Relaxed surfaces of Mn3Co4Sb2Fe (R-3m)

Miller indices refer to the conventional cell with roughly a = 4.2 Å, c = 25.6 Å. A slab's termination, or an adsorbate's site, needn't be the most stable one. Unless it was free, the lattice is the bulk crystal's, which may come from another functional.

A (0001) slab (4 Co, 1 Fe, 3 Mn and 2 Sb atoms, net moment 18.9 μB), relaxed in r2SCAN with the first 5 atoms held:
10
Lattice="4.1752 0 0 -2.0876 3.6158 0 0 0 21.9582" pbc="T T F"
Co 0 0 6.071
Mn 0 2.411 6.716
Fe 2.088 1.205 7.186
Mn 0 0 8.359
Co 0 2.411 9.224
Sb 2.088 1.205 10.055
Co 0 0 10.938
Mn 0 2.411 11.887
Co 2.088 1.205 12.614
Sb 0 0 13.519

A (0001) slab with H added as an adsorbate (12 Co, 3 Fe, 1 H, 9 Mn and 6 Sb atoms, net moment 56.4 μB), relaxed in r2SCAN with the first 15 atoms held:
31
Lattice="0 7.2316 0 -6.2628 3.6158 0 0 0 21.9582" pbc="T T F"
Sb 0 0 5.899
Sb -2.088 3.616 5.899
Sb -4.175 7.232 5.899
Co -2.088 1.205 6.807
Co -4.175 4.821 6.807
Co 0 4.821 6.807
Mn -4.175 2.411 7.541
Mn 0 2.411 7.541
Mn -2.088 6.026 7.541
Co 0 0 8.477
Co -2.088 3.616 8.477
Co -4.175 7.232 8.477
Sb -2.088 1.205 9.366
Sb -4.175 4.821 9.366
Sb 0 4.821 9.366
Co -6.256 6.026 10.225
Co -2.087 6.036 10.237
Co -4.179 9.635 10.213
Mn -2.095 3.623 11.001
Mn -4.174 7.224 11.082
Mn -0.005 7.233 11.053
Fe -2.074 1.292 12.178
Fe -0.04 4.795 12.249
Fe -4.148 4.769 12.268
Mn -6.259 5.965 12.715
Mn -2.107 6.111 12.749
Mn -4.192 9.564 12.685
Co -2.105 3.6 13.299
Co -4.313 7.189 13.396
Co -6.156 10.784 13.364
H -1.489 2.01 13.755

A (0001) slab with H added as an adsorbate (12 Co, 3 Fe, 1 H, 9 Mn and 6 Sb atoms, net moment 56.7 μB), relaxed in r2SCAN with the first 15 atoms held:
31
Lattice="0 7.2316 0 -6.2628 3.6158 0 0 0 21.9582" pbc="T T F"
Sb 0 0 5.899
Sb -2.088 3.616 5.899
Sb -4.175 7.232 5.899
Co -2.088 1.205 6.807
Co -4.175 4.821 6.807
Co 0 4.821 6.807
Mn -4.175 2.411 7.541
Mn 0 2.411 7.541
Mn -2.088 6.026 7.541
Co 0 0 8.477
Co -2.088 3.616 8.477
Co -4.175 7.232 8.477
Sb -2.088 1.205 9.366
Sb -4.175 4.821 9.366
Sb 0 4.821 9.366
Co -4.174 2.412 10.233
Co 0 2.41 10.244
Co -2.089 6.028 10.233
Mn -2.09 3.619 11.051
Mn -4.172 7.235 11.051
Mn 0 7.214 11.063
Fe -2.075 1.231 12.199
Fe 0 4.748 12.234
Fe -4.188 4.846 12.199
Mn 0 2.37 12.749
Mn -2.065 6.036 12.731
Mn -4.198 9.652 12.731
Co 0 0.132 13.395
Co -2.016 3.609 13.358
Co -4.247 7.225 13.358
H 0 1.52 14.306

A (0001) slab with H added as an adsorbate (12 Co, 3 Fe, 1 H, 9 Mn and 6 Sb atoms, net moment 54.8 μB), relaxed in r2SCAN with the first 15 atoms held:
31
Lattice="0 7.2316 0 -6.2628 3.6158 0 0 0 21.9582" pbc="T T F"
Sb 0 0 5.899
Sb -2.088 3.616 5.899
Sb -4.175 7.232 5.899
Co -2.088 1.205 6.807
Co -4.175 4.821 6.807
Co 0 4.821 6.807
Mn -4.175 2.411 7.541
Mn 0 2.411 7.541
Mn -2.088 6.026 7.541
Co 0 0 8.477
Co -2.088 3.616 8.477
Co -4.175 7.232 8.477
Sb -2.088 1.205 9.366
Sb -4.175 4.821 9.366
Sb 0 4.821 9.366
Co -0.002 2.411 10.222
Co -2.089 6.025 10.197
Co -4.175 9.64 10.222
Mn -2.084 3.617 11.049
Mn -4.172 7.234 11.049
Mn -0.013 7.224 11.043
Fe -4.16 4.83 11.953
Fe -2.103 1.231 12.284
Fe -6.248 8.41 12.284
Mn -4.181 2.582 12.731
Mn -6.117 5.936 12.731
Mn -2.183 5.971 12.663
Co -1.889 3.555 13.346
Co -4.129 7.434 13.346
H -4.9 4.403 13.423
Co -0.159 7.14 13.369

A (0001) slab with CO added as an adsorbate (1 C, 12 Co, 3 Fe, 9 Mn, 1 O and 6 Sb atoms, net moment 55.4 μB), relaxed in r2SCAN with the first 15 atoms held:
32
Lattice="0 7.2316 0 -6.2628 3.6158 0 0 0 21.9582" pbc="T T F"
Sb 0 0 5.899
Sb -2.088 3.616 5.899
Sb -4.175 7.232 5.899
Co -2.088 1.205 6.807
Co -4.175 4.821 6.807
Co 0 4.821 6.807
Mn -4.175 2.411 7.541
Mn 0 2.411 7.541
Mn -2.088 6.026 7.541
Co 0 0 8.477
Co -2.088 3.616 8.477
Co -4.175 7.232 8.477
Sb -2.088 1.205 9.366
Sb -4.175 4.821 9.366
Sb 0 4.821 9.366
Co -0.002 2.406 10.247
Co -2.084 6.025 10.242
Co -4.179 9.643 10.24
Mn -2.099 3.622 11.067
Mn -4.163 7.239 11.062
Mn -0.002 7.222 11.084
Fe -0.002 4.791 12.039
Fe -2.071 1.225 12.288
Fe -4.187 4.842 12.285
Mn 0 2.517 12.7
Mn -2.013 6.001 12.745
Mn -4.252 9.61 12.74
Co -2.115 3.517 13.394
Co -6.256 3.847 13.399
Co -4.178 7.117 13.385
C -0.09 3.318 14.369
O -0.172 3.806 15.44

A (0001) slab with CO added as an adsorbate (1 C, 12 Co, 3 Fe, 9 Mn, 1 O and 6 Sb atoms, net moment 55.5 μB), relaxed in r2SCAN with the first 15 atoms held:
32
Lattice="0 7.2316 0 -6.2628 3.6158 0 0 0 21.9582" pbc="T T F"
Sb 0 0 5.899
Sb -2.088 3.616 5.899
Sb -4.175 7.232 5.899
Co -2.088 1.205 6.807
Co -4.175 4.821 6.807
Co 0 4.821 6.807
Mn -4.175 2.411 7.541
Mn 0 2.411 7.541
Mn -2.088 6.026 7.541
Co 0 0 8.477
Co -2.088 3.616 8.477
Co -4.175 7.232 8.477
Sb -2.088 1.205 9.366
Sb -4.175 4.821 9.366
Sb 0 4.821 9.366
Co -4.175 2.419 10.234
Co -6.258 6.023 10.222
Co -2.093 6.023 10.222
Mn -4.175 7.25 11.043
Mn -2.074 3.607 11.055
Mn -0.014 7.223 11.055
Fe -4.175 4.82 12.056
Fe -6.245 8.434 12.306
Fe -2.106 8.434 12.306
Mn -4.175 2.527 12.718
Mn -6.193 5.963 12.687
Mn -2.157 5.963 12.687
Co -1.945 3.515 13.383
Co -0.143 7.131 13.383
Co -4.175 7.381 13.408
C -4.175 5.253 13.764
O -4.175 5.53 14.942

A (0001) slab (12 Co, 3 Fe, 9 Mn and 6 Sb atoms, net moment 55.5 μB), relaxed in r2SCAN with the first 15 atoms held:
30
Lattice="0 7.2316 0 -6.2628 3.6158 0 0 0 21.9582" pbc="T T F"
Sb 0 0 5.899
Sb -2.088 3.616 5.899
Sb -4.175 7.232 5.899
Co -2.088 1.205 6.807
Co -4.175 4.821 6.807
Co 0 4.821 6.807
Mn -4.175 2.411 7.541
Mn 0 2.411 7.541
Mn -2.088 6.026 7.541
Co 0 0 8.477
Co -2.088 3.616 8.477
Co -4.175 7.232 8.477
Sb -2.088 1.205 9.366
Sb -4.175 4.821 9.366
Sb 0 4.821 9.366
Co -4.175 2.411 10.216
Co -6.262 6.027 10.217
Co -2.089 6.027 10.217
Mn -0.001 0.002 11.055
Mn -2.087 3.618 11.055
Mn -4.175 7.231 11.055
Fe -4.175 4.826 11.98
Fe -2.094 1.209 12.279
Fe -6.257 8.441 12.279
Mn -4.175 2.54 12.715
Mn -6.161 5.969 12.719
Mn -2.189 5.969 12.719
Co -1.944 3.532 13.353
Co -0.143 7.148 13.353
Co -4.175 7.412 13.353

A (0001) slab (8 Co, 2 Fe, 6 Mn and 4 Sb atoms, net moment 34.1 μB), relaxed in r2SCAN with the first 10 atoms held:
20
Lattice="4.1752 0 0 -2.0876 3.6158 0 0 0 30.505" pbc="T T F"
Sb 2.088 1.205 11.343
Co 0 0 12.232
Mn 0 2.411 13.08
Co 2.088 1.205 13.929
Sb 0 0 14.818
Co 0 2.411 15.687
Mn 2.088 1.205 16.552
Fe 0 0 17.354
Mn 0 2.411 18.156
Co 2.088 1.205 19.021
Co 0 0 7.353
Mn 0 2.411 7.978
Fe 2.088 1.205 8.475
Mn 0 0 9.661
Co 0 2.411 10.479
Sb 0 0 19.893
Co 0 2.411 20.77
Mn 2.088 1.205 21.695
Co 0 0 22.443
Sb 0 2.411 23.357

A (1 0 -1 10) slab (20 Co, 5 Fe, 15 Mn and 10 Sb atoms, net moment 88.3 μB), relaxed in r2SCAN:
50
Lattice="4.1752 0 0 0 14.7755 0 0 0 22.7324" pbc="T T F"
Sb 0 3.048 6.949
Fe 2.088 13.412 6.946
Sb 0 8.893 6.988
Mn 0 0.132 7.241
Co 2.088 4.483 7.224
Mn 0 5.953 7.194
Co 2.088 7.42 7.221
Co 2.088 10.377 7.229
Mn 0 11.854 7.209
Co 2.088 1.529 7.329
Mn 2.088 0.088 9.242
Fe 0 1.596 9.246
Co 0 7.447 9.241
Co 0 13.381 9.238
Mn 2.088 3.014 9.304
Co 0 4.41 9.287
Sb 2.088 5.934 9.294
Mn 2.088 8.893 9.263
Co 0 10.348 9.26
Sb 2.088 11.882 9.26
Co 2.088 1.547 11.33
Mn 0 3.02 11.34
Sb 0 0.055 11.364
Fe 2.088 4.466 11.366
Mn 0 5.913 11.393
Co 2.088 7.386 11.402
Sb 0 8.878 11.368
Co 2.088 10.38 11.361
Mn 0 11.854 11.366
Co 2.088 13.328 11.371
Sb 2.088 2.999 13.438
Co 0 4.523 13.446
Mn 2.088 5.918 13.429
Mn 2.088 0.04 13.469
Co 0 1.486 13.492
Fe 0 7.337 13.486
Mn 2.088 8.844 13.491
Co 0 10.327 13.495
Sb 2.088 11.826 13.472
Co 0 13.36 13.473
Co 2.088 7.404 15.404
Co 2.088 1.513 15.512
Mn 0 2.98 15.538
Co 2.088 4.45 15.509
Mn 0 8.8 15.491
Mn 0 11.855 15.524
Co 2.088 13.331 15.503
Sb 0 0.04 15.745
Sb 0 5.885 15.783
Fe 2.088 10.296 15.787

A (11-20) slab (20 Co, 5 Fe, 15 Mn and 10 Sb atoms, net moment 83.4 μB), relaxed in r2SCAN:
50
Lattice="7.2316 0 0 2.4105 8.5468 0 0 0 22.6304" pbc="T T F"
Sb 4.83 1.674 6.952
Sb 4.812 6.873 6.952
Mn 0 0 7.143
Fe 4.821 4.273 7.066
Co 2.391 0.839 7.187
Co 7.223 2.666 7.189
Mn 2.39 3.401 7.205
Mn 7.252 5.146 7.205
Co 2.419 5.881 7.189
Co 7.251 7.708 7.187
Mn 3.616 0 9.213
Co 5.998 0.865 9.218
Sb 1.193 1.714 9.238
Co 3.642 2.593 9.206
Mn 6.014 3.456 9.219
Mn 3.628 5.091 9.219
Co 6 5.954 9.206
Sb 8.449 6.833 9.238
Co 3.644 7.681 9.218
Fe 1.205 4.273 9.259
Mn 0 0 11.315
Co 2.41 0.846 11.315
Sb 4.819 1.73 11.315
Co 7.234 2.627 11.315
Mn 2.436 3.451 11.315
Fe 4.821 4.273 11.315
Mn 7.206 5.096 11.315
Co 2.409 5.92 11.315
Sb 4.823 6.817 11.315
Co 7.233 7.701 11.315
Mn 3.616 0 13.417
Co 5.998 0.865 13.413
Sb 1.193 1.714 13.392
Co 3.642 2.593 13.425
Mn 6.014 3.456 13.411
Fe 1.205 4.273 13.371
Mn 3.628 5.091 13.411
Co 6 5.954 13.425
Sb 8.449 6.833 13.392
Co 3.644 7.681 13.413
Co 2.391 0.839 15.443
Co 7.223 2.666 15.442
Mn 2.39 3.401 15.426
Mn 7.252 5.146 15.426
Co 2.419 5.881 15.442
Co 7.251 7.708 15.443
Mn 0 0 15.487
Fe 4.821 4.273 15.564
Sb 4.83 1.674 15.679
Sb 4.812 6.873 15.679

A (10-17) slab (32 Co, 8 Fe, 24 Mn and 16 Sb atoms, net moment 145.6 μB), relaxed in r2SCAN:
80
Lattice="8.3504 0 0 -2.0876 12.0096 0 0 0 24.573" pbc="T T F"
Fe -0.004 9.386 7.279
Mn 2.298 10.538 7.383
Mn 6.043 10.53 7.383
Sb 0.061 1.609 7.62
Sb 4.109 1.608 7.618
Co -0.004 11.829 7.665
Co 6.26 0.142 8.109
Co 2.087 3.019 8.151
Co 6.259 2.879 8.253
Mn -0.035 4.381 8.451
Mn 4.202 4.401 8.458
Co 2.123 5.831 8.733
Sb 4.171 7.389 8.706
Co 6.226 5.843 8.76
Sb 0.002 7.21 8.832
Co 2.02 8.757 9.122
Co 6.327 8.751 9.123
Mn 4.173 10.114 9.435
Mn -0.002 10.258 9.486
Fe 2.21 11.76 9.587
Fe 6.137 11.758 9.584
Mn 2.085 1.108 9.888
Mn 6.264 1.236 10.201
Co 0.012 2.518 10.219
Co 4.16 2.509 10.215
Sb 2.095 4.011 10.497
Sb 6.252 4.015 10.526
Co 4.172 5.513 10.736
Co 0 5.477 10.763
Mn 2.094 6.931 10.991
Mn 6.255 6.923 11.007
Co -0.001 8.348 11.234
Co 4.176 8.328 11.228
Sb 2.089 9.843 11.472
Sb 6.261 9.836 11.468
Co -0.004 11.334 11.712
Co 4.178 11.301 11.758
Mn 0.002 0.786 12.01
Mn 4.174 0.779 12.016
Fe 2.088 2.153 12.196
Fe 6.262 2.236 12.377
Mn -0.002 3.603 12.563
Mn 4.176 3.61 12.557
Co 2.084 5.097 12.815
Co 6.266 5.065 12.861
Sb 0.002 6.563 13.105
Sb 4.174 6.556 13.101
Co 2.087 8.071 13.345
Co 6.264 8.05 13.339
Mn 0.007 9.476 13.566
Mn 4.169 9.468 13.582
Co 2.091 10.886 13.837
Co 6.263 10.921 13.81
Sb 2.099 0.374 14.047
Sb 6.256 0.378 14.076
Co -0.012 1.871 14.354
Co 4.19 1.881 14.358
Mn 2.087 3.153 14.372
Mn 6.265 3.281 14.685
Fe 0.126 4.64 14.989
Fe 4.052 4.639 14.986
Mn 6.265 6.14 15.087
Mn 2.09 6.285 15.138
Co -0.064 7.647 15.45
Co 4.242 7.641 15.451
Sb 6.261 9.188 15.741
Co 0.037 10.556 15.813
Co 4.14 10.568 15.84
Sb 2.091 9.009 15.867
Mn 0.035 0.008 16.122
Mn 2.061 11.998 16.115
Co 2.092 1.51 16.32
Co 6.264 1.37 16.422
Co 2.09 4.247 16.465
Co 6.267 4.569 16.908
Sb -0.061 2.78 16.953
Sb 4.241 2.781 16.955
Mn 0.22 5.869 17.19
Mn 3.965 5.861 17.19
Fe 6.267 7.013 17.294

A (01-12) slab (12 Co, 3 Fe, 9 Mn and 6 Sb atoms, net moment 50.7 μB), relaxed in r2SCAN with the first 10 atoms held:
30
Lattice="4.1752 0 0 0 8.8803 0 0 0 24.0318" pbc="T T F"
Fe 0 3.459 10.62
Mn 2.088 7.899 10.62
Co 2.088 1.527 11.328
Sb 0 5.899 11.308
Mn 2.088 3.903 11.998
Co 0 8.388 12.01
Mn 0 2.033 12.722
Co 2.088 6.428 12.71
Sb 2.088 0.037 13.412
Co 0 4.409 13.393
Fe 2.088 2.115 6.8
Mn 0 0.062 7.142
Sb 2.088 6.85 7.714
Co 0 2.388 7.906
Mn 0 4.839 8.431
Co 2.088 0.519 8.488
Mn 2.088 3.043 9.213
Co 0 7.386 9.197
Co 2.088 5.41 9.903
Sb 0 0.973 9.97
Fe 2.088 2.488 14.102
Mn 0 6.908 14.153
Co 0 0.528 14.834
Sb 2.088 4.984 14.788
Mn 0 2.937 15.469
Co 2.088 7.442 15.513
Mn 2.088 1.058 16.209
Co 0 5.296 16.183
Co 2.088 3.598 16.808
Sb 0 7.848 16.923

A (11-23) slab (24 Co, 6 Fe, 18 Mn and 12 Sb atoms, net moment 104.5 μB), relaxed in r2SCAN with the first 22 atoms held:
60
Lattice="7.2316 0 0 -1.2053 8.7981 0 0 0 26.2417" pbc="T T F"
Sb 4.821 0.697 10.99
Co 0 1.541 11.196
Mn 2.411 2.382 11.401
Fe 4.821 3.161 11.591
Mn 0 3.94 11.782
Co 2.411 4.78 11.987
Sb 4.821 5.624 12.193
Co 0 6.488 12.404
Mn 2.411 7.312 12.605
Co 4.821 8.137 12.807
Sb 1.205 0.202 13.018
Co 3.616 1.046 13.224
Mn 6.026 1.886 13.429
Fe 1.205 2.665 13.619
Mn 3.616 3.444 13.81
Co 6.026 4.285 14.015
Sb 1.205 5.129 14.221
Co 3.616 5.992 14.432
Mn 6.026 6.817 14.633
Co 1.205 7.641 14.835
Sb 3.616 8.505 15.046
Co 0 0.551 15.252
Mn 2.175 3.272 7.339
Co 6.79 2.486 7.368
Fe 4.738 3.779 7.594
Mn -0.08 4.958 7.777
Co 2.371 5.676 7.95
Sb 4.753 6.662 7.955
Co -0.063 7.421 8.358
Mn 2.404 8.281 8.495
Co 6.005 0.463 8.676
Sb 1.269 1.099 8.843
Co 3.693 2.101 9.033
Mn 6.04 2.857 9.522
Fe 1.182 3.629 9.565
Mn 3.595 4.452 9.775
Co 5.976 5.307 9.941
Sb 1.187 6.153 10.175
Co 3.625 6.977 10.339
Mn 6.001 7.821 10.547
Co 1.211 8.639 10.769
Mn 2.42 1.392 15.445
Fe 4.827 2.174 15.644
Mn 0.008 2.97 15.823
Co 2.38 3.791 16.095
Sb 4.836 4.641 16.241
Co 0.038 5.47 16.472
Mn 2.43 6.319 16.634
Co 4.827 7.143 16.854
Sb -0.018 7.985 17.12
Co 3.547 0.094 17.347
Mn 6.009 0.849 17.438
Fe 1.245 1.745 17.746
Mn 3.694 2.582 17.854
Co 6.131 3.297 18.03
Co 3.637 5.097 18.438
Sb 1.258 4.171 18.618
Mn 6.074 5.788 18.669
Co 1.393 6.633 18.772
Sb 3.712 7.612 19.144

A (10-14) slab (32 Co, 8 Fe, 24 Mn and 16 Sb atoms, net moment 132.2 μB), relaxed in r2SCAN:
80
Lattice="8.3504 0 0 0 9.8128 0 0 0 26.8773" pbc="T T F"
Fe 0 1.584 7.317
Mn 4.175 6.295 7.294
Mn 2.32 2.62 7.865
Mn 6.031 2.62 7.865
Co 2.181 7.71 7.908
Co 6.169 7.71 7.908
Sb 4.175 9.217 8.193
Sb 0 8.936 8.312
Co 0 3.83 8.366
Co 4.175 4.049 8.592
Co 2.062 0.464 9.042
Co 6.288 0.464 9.042
Sb 2.053 5.362 8.951
Sb 6.297 5.362 8.951
Co 0 6.697 9.585
Mn 0 1.809 9.727
Mn 4.175 1.819 9.659
Co 4.175 6.73 9.682
Fe 2.101 3.137 10.319
Fe 6.249 3.137 10.319
Mn 2.103 8.025 10.307
Mn 6.247 8.025 10.307
Mn 0 4.415 10.909
Co 0 9.346 10.913
Co 4.175 9.354 10.894
Mn 4.175 4.446 10.989
Sb 2.091 0.91 11.542
Sb 6.259 0.91 11.542
Co 2.081 5.75 11.542
Co 6.269 5.75 11.542
Co 0 2.273 12.184
Co 4.175 2.271 12.18
Sb 0 7.102 12.162
Sb 4.175 7.11 12.189
Mn 2.09 3.622 12.797
Mn 6.26 3.622 12.797
Co 2.082 8.476 12.813
Co 6.269 8.476 12.813
Mn 4.175 0.001 13.435
Fe 0 4.906 13.415
Mn 0 9.812 13.442
Fe 4.175 4.907 13.462
Co 2.093 1.337 14.064
Co 6.257 1.337 14.064
Mn 2.085 6.19 14.08
Mn 6.265 6.19 14.08
Sb 0 2.703 14.688
Sb 4.175 2.71 14.716
Co 0 7.542 14.697
Co 4.175 7.54 14.693
Co 2.094 4.062 15.336
Co 6.256 4.062 15.336
Sb 2.084 8.902 15.335
Sb 6.266 8.902 15.335
Mn 0 5.367 15.888
Co 0 0.458 15.984
Co 4.175 0.466 15.965
Mn 4.175 5.397 15.968
Mn 2.072 1.788 16.57
Mn 6.278 1.788 16.57
Fe 2.074 6.675 16.558
Fe 6.276 6.675 16.558
Mn 4.175 8.004 17.15
Co 0 3.083 17.195
Mn 0 7.994 17.218
Co 4.175 3.116 17.292
Co 2.113 9.349 17.835
Co 6.237 9.349 17.835
Sb 2.122 4.451 17.926
Sb 6.229 4.451 17.926
Co 0 5.763 18.285
Co 4.175 5.983 18.511
Sb 4.175 0.876 18.565
Sb 0 0.596 18.684
Co 1.994 2.103 18.97
Co 6.356 2.103 18.97
Mn 1.855 7.193 19.012
Mn 6.495 7.193 19.012
Mn 0 3.518 19.583
Fe 4.175 8.229 19.56

A (11-26) slab (24 Co, 6 Fe, 18 Mn and 12 Sb atoms, net moment 107.5 μB), relaxed in r2SCAN:
60
Lattice="7.2316 0 0 2.4105 9.5121 0 0 0 25.1842" pbc="T T F"
Sb 4.698 4.277 7.048
Co 5.53 9.027 7.42
Mn 5.839 0.364 7.546
Co 7.041 5 7.649
Fe 1.2 0.731 7.896
Mn 2.426 5.833 7.862
Co 4.868 6.672 8.231
Mn 3.566 1.888 8.284
Sb 7.339 7.328 8.459
Co 6.005 2.63 8.591
Sb 1.221 3.304 8.867
Co 2.474 8.31 8.897
Co 3.595 4.183 9.416
Mn 4.807 8.89 9.628
Fe 4.764 0.131 9.748
Mn 5.991 4.941 9.795
Mn 7.197 0.921 10.148
Co 8.45 5.653 10.112
Co 2.401 1.683 10.533
Sb 3.616 6.506 10.516
Sb 4.83 2.48 10.9
Co 6.078 7.263 10.898
Co 7.256 3.253 11.251
Mn 8.457 8.02 11.252
Mn 2.4 4.014 11.646
Fe 3.583 8.773 11.708
Co 4.816 4.78 12.032
Mn 6.021 9.497 12.04
Co 6.01 0.748 12.384
Sb 7.249 5.561 12.395
Sb 1.188 1.551 12.789
Co 2.427 6.364 12.8
Mn 4.826 7.127 13.145
Co 3.621 2.332 13.152
Mn 6.037 3.098 13.538
Fe 7.264 7.851 13.476
Co 1.181 3.859 13.933
Mn 2.39 8.604 13.932
Sb 3.607 4.632 14.284
Co 4.769 9.362 14.286
Sb 4.821 0.606 14.668
Co 6.036 5.43 14.651
Mn 8.471 6.191 15.036
Co 7.218 1.46 15.072
Mn 2.446 2.171 15.389
Fe 3.673 6.981 15.436
Mn 6.04 7.735 15.556
Co 4.842 2.93 15.768
Sb 7.216 3.809 16.317
Co 8.373 8.315 16.287
Co 2.432 4.482 16.593
Sb 3.508 9.297 16.725
Mn 4.871 5.225 16.9
Co 3.569 0.441 16.953
Mn 6.011 1.279 17.323
Fe 7.237 6.381 17.288
Co 1.395 2.112 17.535
Mn 2.598 6.749 17.638
Co 5.318 7.598 17.764
Sb 3.739 2.835 18.136
